Relaxed point defects in CoFe2 (I4/mmm)

Each is one defect in a periodic cell, named by the atoms that it adds and removes. Nearby atoms may have rearranged, and its site needn't be the most stable one. Unless it was free, the lattice is the bulk crystal's, which may come from another functional.

One Fe vacancy (Co20Fe39, net moment 146.4 μB), relaxed in r2SCAN:
59
Lattice="7.0821 -4.2492 4.3063 4.2492 -7.0821 -4.3063 5.6656 8.4985 0" pbc="T T T"
Fe 5.644 -5.673 -2.894
Fe 5.649 -2.845 -2.901
Fe 8.493 -2.835 -2.906
Fe 8.5 0.008 -2.893
Fe 11.306 0.012 -2.89
Fe 8.508 2.817 -2.924
Co 9.902 1.42 -1.459
Fe 7.094 -7.09 -1.416
Fe 9.922 -7.078 -1.422
Fe 7.072 -4.252 -1.417
Fe 9.921 -4.255 -1.425
Fe 12.744 -4.254 -1.38
Fe 4.246 -1.416 -1.414
Fe 7.074 -1.419 -1.418
Fe 9.923 -1.444 -1.42
Fe 12.739 -1.424 -1.424
Fe 4.24 1.416 -1.418
Fe 7.12 1.474 -1.357
Fe 7.11 4.212 -1.377
Fe 4.182 -4.296 -1.35
Co 8.497 -8.503 -0.013
Co 11.326 -8.502 -0.013
Co 5.677 -5.684 -0.027
Co 8.501 -5.672 -0.011
Co 11.326 -5.671 0
Co 14.157 -5.669 0.001
Co 2.822 -2.805 -0.005
Co 5.649 -2.845 -0.011
Co 8.496 -2.841 -0.013
Co 11.329 -2.834 -0.004
Co 14.162 -2.834 -0.004
Co 2.82 0.002 -0.005
Co 5.67 0.012 -0.013
Co 8.507 -0.02 -0.034
Co 11.318 0.005 -0.019
Co 2.818 2.833 -0.009
Co 5.63 2.837 -0.013
Co 5.661 5.66 -0.005
Fe 9.855 1.468 1.326
Fe 7.129 4.195 1.344
Fe 9.909 -7.096 1.408
Fe 7.068 -4.258 1.39
Fe 9.909 -4.251 1.398
Fe 12.751 -4.244 1.412
Fe 4.248 -1.415 1.397
Fe 7.078 -1.414 1.388
Fe 9.91 -1.411 1.395
Fe 12.747 -1.412 1.405
Fe 4.243 1.413 1.397
Fe 12.743 1.405 1.397
Fe 7.118 1.456 1.352
Fe 9.867 4.206 1.358
Fe 8.487 -5.67 2.889
Fe 5.656 -2.842 2.879
Fe 8.49 -2.834 2.887
Fe 8.496 0.013 2.877
Fe 11.312 0.012 2.881
Fe 11.313 2.822 2.88
Co 7.074 -4.256 4.28

One Co vacancy (Co19Fe40, net moment 147.1 μB), relaxed in r2SCAN:
59
Lattice="7.0821 -4.2492 4.3063 4.2492 -7.0821 -4.3063 5.6656 8.4985 0" pbc="T T T"
Fe 5.617 -5.715 -2.946
Fe 5.67 -2.829 -2.902
Fe 8.494 -2.834 -2.903
Fe 8.547 0.049 -2.95
Fe 11.287 0.045 -2.947
Fe 8.544 2.788 -2.947
Fe 7.075 -7.088 -1.413
Fe 9.913 -7.086 -1.408
Fe 4.246 -4.254 -1.415
Fe 7.073 -4.257 -1.42
Fe 9.914 -4.249 -1.407
Fe 12.748 -4.248 -1.407
Fe 4.248 -1.418 -1.41
Fe 7.092 -1.407 -1.414
Fe 9.915 -1.405 -1.416
Fe 12.74 -1.405 -1.413
Fe 4.249 1.417 -1.406
Fe 7.093 1.416 -1.415
Fe 9.914 1.415 -1.369
Fe 7.094 4.242 -1.413
Co 11.328 -8.47 0.003
Co 5.666 -5.666 0
Co 8.497 -5.67 -0.006
Co 11.328 -5.662 0.001
Co 14.175 -5.654 -0.001
Co 2.829 -2.828 -0.001
Co 5.665 -2.831 -0.009
Co 8.499 -2.829 -0.009
Co 11.325 -2.831 0
Co 14.136 -2.829 -0.002
Co 2.861 -0.004 0.002
Co 5.672 -0.002 0
Co 8.497 -0.003 0.009
Co 11.332 -0.002 0.009
Co 14.168 -0.005 0.001
Co 2.822 2.821 0.001
Co 5.669 2.829 -0.001
Co 8.5 2.837 0.006
Co 5.668 5.637 -0.003
Fe 9.903 -7.075 1.413
Fe 12.748 -4.25 1.406
Fe 7.083 -4.248 1.369
Fe 9.904 -4.249 1.415
Fe 4.257 -1.428 1.413
Fe 7.082 -1.428 1.416
Fe 9.905 -1.426 1.414
Fe 12.749 -1.415 1.41
Fe 4.249 1.416 1.407
Fe 7.083 1.416 1.407
Fe 9.924 1.424 1.42
Fe 12.751 1.421 1.415
Fe 7.084 4.253 1.408
Fe 9.922 4.255 1.413
Fe 8.453 -5.621 2.947
Fe 5.71 -2.878 2.947
Fe 8.45 -2.881 2.95
Fe 8.503 0.002 2.903
Fe 11.327 -0.003 2.902
Fe 11.38 2.882 2.946
